Relaxed structures from a DFT study of these cases:
- rutile TiO2 with 1 Ta for Ti and 1 N for O in 16 formula units; lowest arrangement found, stress-free
- anatase TiO2 with 1 Ta for Ti and 1 N for O in 16 formula units; lowest arrangement found, stress-free
- α-PbO2-type TiO2 with 1 Ta for Ti and 1 N for O in 16 formula units; lowest arrangement found, stress-free

They can include metastable forms, forms that only their symmetry keeps from distorting, and reference structures, such as a clean host or a free molecule. Many lattices were held, and may come from another functional. Learned potentials proposed many of the starting structures, and made any amorphous part.

A crystal, started in the rutile structure (TaTi15NO31), loosely relaxed in PBEsol with the lattice free:
{"group": "Cm", "cell": {"a": 11.807, "b": 13.015, "c": 8.794, "beta": 132.13}, "sites": [["N", "2a", 0.4005, 0.5, 0.305], ["O", "2a", 0.099, 0.5, 0.6951], ["O", "2a", 0.1009, 0, 0.7021], ["O", "2a", 0.1535, 0.5, 0.3073], ["O", "2a", 0.1565, 0, 0.3059], ["O", "2a", 0.3481, 0.5, 0.6998], ["O", "2a", 0.3559, 0, 0.7016], ["O", "2a", 0.4051, 0, 0.3076], ["O", "4b", 0.1005, 0.2504, 0.199], ["O", "4b", 0.1254, 0.4016, 0.0001], ["O", "4b", 0.1271, 0.348, 0.5026], ["O", "4b", 0.1274, 0.0976, 0.0026], ["O", "4b", 0.1303, 0.1538, 0.5063], ["O", "4b", 0.1552, 0.2502, 0.8081], ["O", "4b", 0.3509, 0.2503, 0.1995], ["O", "4b", 0.3771, 0.0976, 0.0021], ["O", "4b", 0.3773, 0.1526, 0.5026], ["O", "4b", 0.3773, 0.4019, 0.0014], ["O", "4b", 0.3787, 0.3468, 0.5057], ["O", "4b", 0.4051, 0.2505, 0.8082], ["Ta", "2a", 0.1225, 0, 0.4974], ["Ti", "2a", 0.0001, 0, 0.995], ["Ti", "2a", 0.1306, 0.5, 0.5065], ["Ti", "2a", 0.2536, 0, 0.0083], ["Ti", "2a", 0.2558, 0.5, 0.0113], ["Ti", "2a", 0.3737, 0.5, 0.4941], ["Ti", "2a", 0.3838, 0, 0.5064], ["Ti", "2a", 0.4992, 0, 0.0025], ["Ti", "4b", 0.1235, 0.2526, 0.9966], ["Ti", "4b", 0.2491, 0.2533, 0.4946], ["Ti", "4b", 0.3738, 0.2521, 0.9969], ["Ti", "4b", 0.4968, 0.2472, 0.4945]]}

A crystal, started in the rutile structure (TaTi15NO31), loosely relaxed in PBEsol with the lattice free:
{"group": "Cm", "cell": {"a": 11.813, "b": 13.044, "c": 8.79, "beta": 132.21}, "sites": [["N", "2a", 0.1002, 0.5, 0.696], ["O", "2a", 0.1004, 0, 0.6988], ["O", "2a", 0.1511, 0, 0.3051], ["O", "2a", 0.1546, 0.5, 0.3008], ["O", "2a", 0.3494, 0.5, 0.6955], ["O", "2a", 0.3497, 0, 0.6991], ["O", "2a", 0.4011, 0, 0.3024], ["O", "2a", 0.4064, 0.5, 0.3092], ["O", "4b", 0.0984, 0.2497, 0.1949], ["O", "4b", 0.1253, 0.3471, 0.4971], ["O", "4b", 0.126, 0.4019, 0.0022], ["O", "4b", 0.1269, 0.1524, 0.502], ["O", "4b", 0.1282, 0.0988, 0.001], ["O", "4b", 0.1539, 0.2506, 0.8055], ["O", "4b", 0.3484, 0.25, 0.1954], ["O", "4b", 0.3751, 0.153, 0.4996], ["O", "4b", 0.3765, 0.4008, 0.0029], ["O", "4b", 0.3768, 0.3476, 0.5007], ["O", "4b", 0.377, 0.0975, 0.0018], ["O", "4b", 0.4038, 0.2502, 0.8061], ["Ta", "2a", 0.0022, 0, 0.0012], ["Ti", "2a", 0.0008, 0.5, 0.0014], ["Ti", "2a", 0.1199, 0.5, 0.4991], ["Ti", "2a", 0.1256, 0, 0.504], ["Ti", "2a", 0.2392, 0.5, 0.9847], ["Ti", "2a", 0.2538, 0, 0.9977], ["Ti", "2a", 0.3702, 0.5, 0.4888], ["Ti", "2a", 0.3842, 0, 0.5108], ["Ti", "4b", 0.1218, 0.2533, 0.0012], ["Ti", "4b", 0.2462, 0.2499, 0.5012], ["Ti", "4b", 0.3715, 0.2493, 0.0013], ["Ti", "4b", 0.4961, 0.2497, 0.5011]]}

A crystal, started in the rutile structure (TaTi15NO31), loosely relaxed in PBEsol with the lattice free:
{"group": "Cm", "cell": {"a": 11.811, "b": 13.046, "c": 8.79, "beta": 132.2}, "sites": [["N", "2a", 0.472, 0.5, 0.1969], ["O", "2a", 0.0217, 0.5, 0.8007], ["O", "2a", 0.0259, 0, 0.8008], ["O", "2a", 0.22, 0.5, 0.196], ["O", "2a", 0.2229, 0, 0.1962], ["O", "2a", 0.2753, 0.5, 0.8036], ["O", "2a", 0.2765, 0, 0.8061], ["O", "2a", 0.4706, 0, 0.1947], ["O", "4b", 0.026, 0.2496, 0.3047], ["O", "4b", 0.2207, 0.2502, 0.6939], ["O", "4b", 0.2469, 0.3471, 0.998], ["O", "4b", 0.2484, 0.1524, 0.9993], ["O", "4b", 0.2502, 0.098, 0.5017], ["O", "4b", 0.2503, 0.4012, 0.5001], ["O", "4b", 0.276, 0.2499, 0.3047], ["O", "4b", 0.4708, 0.25, 0.6941], ["O", "4b", 0.4973, 0.0987, 0.5003], ["O", "4b", 0.4977, 0.1525, 0.9993], ["O", "4b", 0.4982, 0.3471, 0.9982], ["O", "4b", 0.4988, 0.402, 0.5017], ["Ta", "2a", 0.1224, 0.5, 0.4964], ["Ti", "2a", 0.002, 0, 0.0107], ["Ti", "2a", 0.1171, 0, 0.4854], ["Ti", "2a", 0.2416, 0, 0.9878], ["Ti", "2a", 0.2564, 0.5, 0.0104], ["Ti", "2a", 0.3702, 0, 0.4989], ["Ti", "2a", 0.378, 0.5, 0.5002], ["Ti", "2a", 0.4951, 0, 0.9885], ["Ti", "4b", 0.003, 0.2471, 0.5002], ["Ti", "4b", 0.1288, 0.2498, 0.0002], ["Ti", "4b", 0.2539, 0.2471, 0.5006], ["Ti", "4b", 0.3788, 0.2502, 0.0002]]}

A crystal, started in the rutile structure (TaTi15NO31), relaxed in PBEsol with the lattice free:
{"group": "Cm", "cell": {"a": 11.813, "b": 13.008, "c": 8.802, "beta": 132.14}, "sites": [["N", "2a", 0.153, 0.5, 0.8065], ["O", "2a", 0.0965, 0.5, 0.1984], ["O", "2a", 0.1022, 0, 0.2015], ["O", "2a", 0.153, 0, 0.8029], ["O", "2a", 0.3487, 0.5, 0.1977], ["O", "2a", 0.3502, 0, 0.1957], ["O", "2a", 0.4013, 0.5, 0.8035], ["O", "2a", 0.4022, 0, 0.8058], ["O", "4b", 0.0987, 0.2512, 0.6975], ["O", "4b", 0.1254, 0.0977, 0.5008], ["O", "4b", 0.1255, 0.4017, 0.4996], ["O", "4b", 0.126, 0.1535, 0.0007], ["O", "4b", 0.1262, 0.3474, 0.0045], ["O", "4b", 0.1532, 0.2503, 0.3064], ["O", "4b", 0.3487, 0.2495, 0.6969], ["O", "4b", 0.3739, 0.0982, 0.4988], ["O", "4b", 0.3742, 0.1526, 0.0003], ["O", "4b", 0.3754, 0.4025, 0.5008], ["O", "4b", 0.3786, 0.3468, 0.0037], ["O", "4b", 0.4032, 0.2505, 0.3063], ["Ta", "2a", 0.1267, 0, 0.0032], ["Ti", "2a", 0.0064, 0.5, 0.5137], ["Ti", "2a", 0.1265, 0.5, 0.9942], ["Ti", "2a", 0.248, 0.5, 0.4942], ["Ti", "2a", 0.248, 0, 0.5026], ["Ti", "2a", 0.3658, 0.5, 0.9951], ["Ti", "2a", 0.382, 0, 0.004], ["Ti", "2a", 0.4985, 0.5, 0.4986], ["Ti", "4b", 0.1216, 0.2521, 0.4933], ["Ti", "4b", 0.2462, 0.2542, 0.9906], ["Ti", "4b", 0.3716, 0.2477, 0.4939], ["Ti", "4b", 0.494, 0.2466, 0.991]]}

A crystal, started in the rutile structure (TaTi15NO31), relaxed in r2SCAN+rVV10 with the lattice free:
{"group": "Cm", "cell": {"a": 11.857, "b": 12.991, "c": 8.805, "beta": 132.31}, "sites": [["N", "2a", 0.1526, 0.5, 0.8059], ["O", "2a", 0.0962, 0.5, 0.1977], ["O", "2a", 0.1018, 0, 0.2006], ["O", "2a", 0.1525, 0, 0.8024], ["O", "2a", 0.3484, 0.5, 0.1973], ["O", "2a", 0.3495, 0, 0.1949], ["O", "2a", 0.4011, 0.5, 0.8029], ["O", "2a", 0.4018, 0, 0.8051], ["O", "4b", 0.0985, 0.2512, 0.6972], ["O", "4b", 0.125, 0.0978, 0.5003], ["O", "4b", 0.1253, 0.4016, 0.499], ["O", "4b", 0.1255, 0.1533, 0.0001], ["O", "4b", 0.126, 0.3474, 0.0039], ["O", "4b", 0.1528, 0.2503, 0.3056], ["O", "4b", 0.3485, 0.2495, 0.6967], ["O", "4b", 0.3734, 0.0982, 0.4982], ["O", "4b", 0.3741, 0.1525, 0], ["O", "4b", 0.3752, 0.4024, 0.5003], ["O", "4b", 0.3782, 0.3468, 0.0034], ["O", "4b", 0.4027, 0.2504, 0.3054], ["Ta", "2a", 0.1263, 0, 0.0026], ["Ti", "2a", 0.0065, 0.5, 0.5131], ["Ti", "2a", 0.126, 0.5, 0.9933], ["Ti", "2a", 0.2477, 0.5, 0.4936], ["Ti", "2a", 0.2487, 0, 0.502], ["Ti", "2a", 0.3652, 0.5, 0.9941], ["Ti", "2a", 0.3815, 0, 0.0034], ["Ti", "2a", 0.4987, 0.5, 0.4978], ["Ti", "4b", 0.1229, 0.2518, 0.4957], ["Ti", "4b", 0.2481, 0.2541, 0.9943], ["Ti", "4b", 0.3728, 0.2482, 0.496], ["Ti", "4b", 0.4959, 0.2466, 0.9945]]}

A crystal, started in the rutile structure (TaTi15NO31), relaxed in LDA with the lattice free:
{"group": "Cm", "cell": {"a": 11.732, "b": 12.9, "c": 8.728, "beta": 132.22}, "sites": [["N", "2a", 0.152, 0.5, 0.8049], ["O", "2a", 0.0964, 0.5, 0.1974], ["O", "2a", 0.1009, 0, 0.2005], ["O", "2a", 0.1527, 0, 0.8016], ["O", "2a", 0.3483, 0.5, 0.1973], ["O", "2a", 0.3503, 0, 0.1955], ["O", "2a", 0.4, 0.5, 0.8016], ["O", "2a", 0.4013, 0, 0.8041], ["O", "4b", 0.0983, 0.2514, 0.6969], ["O", "4b", 0.1248, 0.098, 0.5], ["O", "4b", 0.125, 0.4015, 0.4984], ["O", "4b", 0.1254, 0.1536, 0.9997], ["O", "4b", 0.1257, 0.3478, 0.0036], ["O", "4b", 0.1523, 0.2504, 0.3045], ["O", "4b", 0.3483, 0.2495, 0.6965], ["O", "4b", 0.3729, 0.0983, 0.4973], ["O", "4b", 0.3735, 0.1524, 0.9996], ["O", "4b", 0.3753, 0.4022, 0.5003], ["O", "4b", 0.3784, 0.3471, 0.003], ["O", "4b", 0.4021, 0.2506, 0.3043], ["Ta", "2a", 0.1259, 0, 0.002], ["Ti", "2a", 0.006, 0.5, 0.5119], ["Ti", "2a", 0.1258, 0.5, 0.9935], ["Ti", "2a", 0.2475, 0.5, 0.4934], ["Ti", "2a", 0.249, 0, 0.5019], ["Ti", "2a", 0.3653, 0.5, 0.9941], ["Ti", "2a", 0.3811, 0, 0.0025], ["Ti", "2a", 0.4986, 0.5, 0.4972], ["Ti", "4b", 0.1239, 0.2516, 0.4978], ["Ti", "4b", 0.2495, 0.2543, 0.9971], ["Ti", "4b", 0.3737, 0.2484, 0.4978], ["Ti", "4b", 0.4973, 0.2465, 0.9974]]}

A crystal, started in the columbite structure (1 N, 31 O, 1 Ta and 15 Ti atoms), loosely relaxed in PBEsol with the lattice free:
48
Lattice="4.5512 5.509 0.0064 4.5535 -5.511 0.0001 -0.0071 -0.0056 -9.7927" pbc="T T T"
O 3.294 -3.403 -9.403
O 8.046 -0.667 -9.369
O 3.499 -0.649 -9.42
O 3.298 2.101 -9.401
Ti 4.54 -4.529 -8.592
Ti 2.245 -1.794 -8.642
Ti 6.79 -1.793 -8.571
Ti 4.533 0.941 -8.597
O 5.771 -3.404 -7.753
O 1.024 -0.649 -7.776
O 5.756 2.102 -7.767
O 5.569 -0.653 -7.75
O 3.292 -2.101 -6.969
O 3.497 0.643 -6.962
O 8.048 0.654 -6.961
O 3.294 3.4 -6.965
Ti 6.782 1.785 -6.188
Ti 4.561 4.526 -6.189
Ti 4.509 -0.985 -6.139
Ti 2.274 1.787 -6.139
O 5.768 -2.109 -5.294
O 1.051 0.627 -5.343
O 5.576 0.659 -5.312
O 5.763 3.409 -5.32
O 3.278 -3.389 -4.552
O 3.493 -0.657 -4.521
O 8.052 -0.657 -4.547
O 3.296 2.102 -4.516
Ti 2.26 -1.793 -3.7
Ti 6.812 -1.782 -3.691
Ti 4.545 0.976 -3.697
Ta 4.495 -4.561 -3.635
O 1.029 -0.655 -2.88
O 5.569 -0.656 -2.875
O 5.764 2.111 -2.875
O 5.797 -3.383 -2.847
O 3.306 -2.09 -2.092
O 3.499 0.653 -2.072
O 3.302 3.384 -2.068
N 8.021 0.611 -2.027
Ti 4.55 -0.96 -1.244
Ti 2.302 1.787 -1.208
Ti 6.805 1.808 -1.237
Ti 4.454 4.58 -1.225
O 5.782 -2.09 -0.412
O 5.559 0.65 -0.408
O 1.038 0.674 -0.398
O 5.786 3.44 -0.403

A crystal, started in the columbite structure (1 N, 31 O, 1 Ta and 15 Ti atoms), loosely relaxed in PBEsol with the lattice free:
48
Lattice="4.5542 5.5148 0.0017 4.5512 -5.5123 -0.0019 0.0003 -0.0032 -9.792" pbc="T T T"
O 3.304 -3.411 -9.394
O 3.52 -0.66 -9.398
O 8.091 -0.677 -9.424
O 3.327 2.093 -9.423
Ti 4.587 -4.558 -8.564
Ti 2.295 -1.801 -8.589
Ti 4.544 0.968 -8.552
Ta 6.783 -1.853 -8.525
N 5.794 -3.41 -7.73
O 1.041 -0.676 -7.739
O 5.573 -0.611 -7.724
O 5.786 2.099 -7.739
O 3.306 -2.101 -6.939
O 3.516 0.644 -6.944
O 8.053 0.64 -6.947
O 3.356 3.412 -6.919
Ti 4.5 -0.966 -6.071
Ti 2.243 1.785 -6.129
Ti 6.838 1.778 -6.139
Ti 4.613 4.577 -6.094
O 5.787 -2.089 -5.279
O 1.031 0.637 -5.274
O 5.592 0.659 -5.292
O 5.799 3.411 -5.283
O 3.315 -3.414 -4.505
O 3.504 -0.647 -4.492
O 8.069 -0.643 -4.493
O 3.329 2.121 -4.468
Ti 4.523 -4.545 -3.668
Ti 6.84 -1.785 -3.687
Ti 4.568 0.999 -3.693
Ti 2.26 -1.807 -3.649
O 5.785 -3.414 -2.856
O 1.047 -0.655 -2.85
O 5.598 -0.65 -2.85
O 5.801 2.11 -2.839
O 3.323 -2.103 -2.057
O 3.524 0.646 -2.058
O 3.319 3.409 -2.051
O 8.07 0.653 -2.047
Ti 4.539 -0.937 -1.266
Ti 2.264 1.77 -1.28
Ti 6.836 1.784 -1.191
Ti 4.554 4.538 -1.231
O 5.785 -2.094 -0.439
O 5.599 0.649 -0.386
O 1.059 0.656 -0.414
O 5.803 3.409 -0.403

A crystal, started in the columbite structure (1 N, 31 O, 1 Ta and 15 Ti atoms), loosely relaxed in PBEsol with the lattice free:
48
Lattice="4.56 5.518 0.0077 4.5456 -5.5061 0.0048 -0.0134 -0.0025 -9.7998" pbc="T T T"
O 3.287 -3.408 -9.4
O 3.503 -0.66 -9.401
O 8.034 -0.656 -9.389
O 3.324 2.092 -9.435
Ti 4.555 0.97 -8.574
Ti 4.531 -4.536 -8.507
Ti 6.719 -1.891 -8.498
Ti 2.315 -1.796 -8.545
O 1.022 -0.674 -7.75
N 5.774 -3.385 -7.74
O 5.568 -0.621 -7.739
O 5.782 2.105 -7.734
O 3.517 0.643 -6.958
O 3.301 -2.099 -6.94
O 8.045 0.653 -6.912
O 3.318 3.41 -6.931
Ti 2.256 1.806 -6.181
Ti 4.531 -0.937 -6.131
Ti 6.795 1.79 -6.111
Ti 4.559 4.541 -6.119
O 5.763 -2.087 -5.28
O 1.032 0.643 -5.296
O 5.583 0.659 -5.283
O 5.792 3.411 -5.286
O 3.298 -3.401 -4.5
O 3.504 -0.643 -4.503
O 8.06 -0.644 -4.487
O 3.318 2.118 -4.472
Ti 4.574 -4.526 -3.729
Ti 2.302 -1.805 -3.682
Ti 6.798 -1.785 -3.726
Ti 4.532 0.999 -3.665
O 1.052 -0.645 -2.862
O 5.77 -3.415 -2.845
O 5.59 -0.655 -2.845
O 5.786 2.113 -2.823
O 3.313 -2.1 -2.058
O 3.301 3.39 -2.068
O 3.507 0.658 -2.049
O 8.071 0.657 -2.048
Ti 4.568 -0.965 -1.236
Ti 2.272 1.788 -1.225
Ti 6.837 1.798 -1.205
Ta 4.523 4.561 -1.188
O 5.792 -2.09 -0.421
O 1.04 0.646 -0.401
O 5.597 0.659 -0.401
O 5.818 3.398 -0.382

A crystal, started in the columbite structure (1 N, 31 O, 1 Ta and 15 Ti atoms), loosely relaxed in PBEsol with the lattice free:
48
Lattice="4.5579 5.5128 0.0015 4.5503 -5.5065 -0.0003 -0.0012 -0.0016 -9.8012" pbc="T T T"
O 3.283 -3.399 -9.401
O 8.051 -0.671 -9.412
O 3.503 -0.648 -9.413
O 3.311 2.09 -9.436
Ti 4.581 -4.546 -8.578
Ti 2.264 -1.781 -8.61
Ti 4.505 0.968 -8.562
Ti 6.75 -1.892 -8.528
O 1.022 -0.658 -7.753
O 5.581 -0.617 -7.762
O 5.771 2.111 -7.76
N 5.773 -3.378 -7.749
O 3.288 -2.094 -6.957
O 3.513 0.648 -6.961
O 8.052 0.645 -6.947
O 3.316 3.417 -6.941
Ti 4.57 -0.98 -6.194
Ti 2.22 1.81 -6.168
Ti 6.799 1.779 -6.189
Ti 4.514 4.585 -6.151
O 5.775 -2.082 -5.28
O 1.023 0.65 -5.276
O 5.593 0.667 -5.311
O 5.765 3.411 -5.312
O 3.293 -3.399 -4.518
O 3.519 -0.626 -4.533
O 8.054 -0.64 -4.505
O 3.321 2.122 -4.477
Ti 4.539 -4.534 -3.679
Ta 2.261 -1.785 -3.67
Ti 6.834 -1.782 -3.682
Ti 4.539 0.994 -3.708
O 5.769 -3.406 -2.857
O 5.585 -0.648 -2.854
O 1.006 -0.626 -2.847
O 5.79 2.118 -2.849
O 3.328 -2.103 -2.053
O 3.497 0.655 -2.085
O 8.044 0.666 -2.05
O 3.301 3.413 -2.054
Ti 2.271 1.784 -1.253
Ti 4.603 -0.927 -1.221
Ti 6.833 1.783 -1.165
Ti 4.465 4.561 -1.144
O 5.784 -2.086 -0.43
O 1.031 0.658 -0.414
O 5.574 0.651 -0.407
O 5.791 3.414 -0.41

A crystal, started in the columbite structure (1 N, 31 O, 1 Ta and 15 Ti atoms), relaxed in PBEsol with the lattice free:
48
Lattice="4.5555 5.5152 0.0107 4.5497 -5.5104 0.0038 -0.0156 -0.0061 -9.7913" pbc="T T T"
O 3.285 -3.391 -9.391
O 3.493 -0.642 -9.379
O 8.057 -0.633 -9.381
O 3.304 2.1 -9.398
Ti 4.539 -4.521 -8.623
Ti 2.289 -1.8 -8.587
Ti 6.828 -1.79 -8.522
Ti 4.55 0.988 -8.523
O 1.053 -0.624 -7.752
O 5.746 -3.409 -7.746
O 5.563 -0.628 -7.722
O 5.782 2.117 -7.708
O 3.3 -2.09 -6.939
O 3.501 0.642 -6.926
O 8.062 0.684 -6.929
N 3.281 3.381 -6.944
Ti 2.302 1.865 -6.163
Ti 4.531 -0.952 -6.12
Ti 6.823 1.814 -6.073
Ta 4.526 4.569 -6.109
O 5.761 -2.07 -5.254
O 1.013 0.696 -5.255
O 5.585 0.68 -5.274
O 5.81 3.413 -5.253
O 3.306 -3.391 -4.475
O 3.505 -0.633 -4.475
O 8.028 -0.623 -4.456
O 3.303 2.111 -4.469
Ti 4.526 0.989 -3.664
Ti 4.566 -4.51 -3.643
Ti 2.307 -1.766 -3.614
Ti 6.772 -1.793 -3.638
O 5.782 -3.379 -2.824
O 1.03 -0.635 -2.84
O 5.583 -0.634 -2.818
O 5.782 2.12 -2.82
O 3.312 -2.088 -2.029
O 3.506 0.675 -2.04
O 8.058 0.671 -2.016
O 3.31 3.426 -2.035
Ti 4.574 -0.954 -1.184
Ti 2.303 1.812 -1.2
Ti 6.802 1.796 -1.227
Ti 4.536 4.554 -1.208
O 5.77 -2.099 -0.404
O 1.042 0.667 -0.402
O 5.587 0.665 -0.369
O 5.787 3.427 -0.378

A crystal, started in the columbite structure (1 N, 31 O, 1 Ta and 15 Ti atoms), loosely relaxed in r2SCAN+rVV10 with the lattice free:
48
Lattice="4.5524 5.5168 0.0103 4.547 -5.5122 0.0027 -0.014 -0.0067 -9.8027" pbc="T T T"
O 3.289 -3.388 -9.405
O 3.489 -0.639 -9.394
O 8.05 -0.629 -9.396
O 3.306 2.104 -9.412
Ti 4.54 -4.521 -8.631
Ti 2.288 -1.799 -8.597
Ti 6.825 -1.789 -8.533
Ti 4.549 0.987 -8.535
O 5.739 -3.405 -7.753
O 1.056 -0.621 -7.757
O 5.563 -0.625 -7.73
O 5.779 2.12 -7.718
N 3.283 3.379 -6.954
O 3.302 -2.095 -6.948
O 3.495 0.638 -6.939
O 8.055 0.679 -6.94
Ti 2.3 1.859 -6.166
Ti 4.53 -0.954 -6.126
Ti 6.821 1.812 -6.082
Ta 4.521 4.562 -6.119
O 5.753 -2.076 -5.259
O 1.018 0.69 -5.26
O 5.585 0.676 -5.28
O 5.803 3.409 -5.258
O 3.309 -3.389 -4.484
O 3.499 -0.629 -4.483
O 8.023 -0.62 -4.465
O 3.307 2.119 -4.477
Ti 4.565 -4.51 -3.65
Ti 4.524 0.991 -3.668
Ti 2.305 -1.766 -3.62
Ti 6.769 -1.79 -3.642
O 5.776 -3.376 -2.827
O 1.033 -0.632 -2.84
O 5.584 -0.629 -2.821
O 5.776 2.125 -2.822
O 3.313 -2.093 -2.035
O 3.501 0.67 -2.045
O 8.051 0.668 -2.023
O 3.311 3.423 -2.039
Ti 4.571 -0.956 -1.187
Ti 2.301 1.811 -1.202
Ti 6.8 1.795 -1.228
Ti 4.534 4.555 -1.209
O 5.763 -2.104 -0.404
O 1.044 0.664 -0.4
O 5.587 0.66 -0.37
O 5.779 3.424 -0.376

A crystal, started in the columbite structure (1 N, 31 O, 1 Ta and 15 Ti atoms), loosely relaxed in LDA with the lattice free:
48
Lattice="4.5206 5.4631 0.0109 4.5149 -5.4584 0.0054 -0.0176 -0.0049 -9.7232" pbc="T T T"
O 3.258 -3.355 -9.325
O 3.466 -0.629 -9.31
O 7.993 -0.623 -9.314
O 3.275 2.084 -9.333
Ti 4.504 -4.484 -8.562
Ti 2.269 -1.789 -8.524
Ti 6.768 -1.778 -8.465
Ti 4.508 0.974 -8.462
O 5.699 -3.373 -7.691
O 1.045 -0.611 -7.703
O 5.519 -0.617 -7.669
O 5.737 2.103 -7.653
O 3.273 -2.071 -6.888
O 3.471 0.633 -6.874
O 8 0.68 -6.883
N 3.255 3.347 -6.9
Ti 4.497 -0.935 -6.074
Ti 2.277 1.851 -6.115
Ta 4.492 4.526 -6.067
Ti 6.772 1.804 -6.033
O 5.718 -2.053 -5.218
O 1.007 0.69 -5.218
O 5.54 0.67 -5.239
O 5.769 3.377 -5.213
O 3.28 -3.357 -4.442
O 3.48 -0.625 -4.441
O 7.964 -0.61 -4.42
O 3.276 2.096 -4.436
Ti 4.526 -4.474 -3.612
Ti 2.289 -1.758 -3.587
Ti 6.723 -1.783 -3.61
Ti 4.493 0.972 -3.637
O 5.738 -3.345 -2.802
O 1.02 -0.627 -2.822
O 5.539 -0.624 -2.799
O 5.739 2.103 -2.802
O 3.287 -2.071 -2.01
O 3.481 0.663 -2.023
O 7.997 0.661 -1.998
O 3.285 3.39 -2.021
Ti 4.536 -0.934 -1.176
Ti 2.282 1.802 -1.193
Ti 6.749 1.787 -1.213
Ti 4.502 4.517 -1.199
O 5.727 -2.083 -0.401
O 1.034 0.655 -0.404
O 5.543 0.657 -0.365
O 5.744 3.391 -0.375
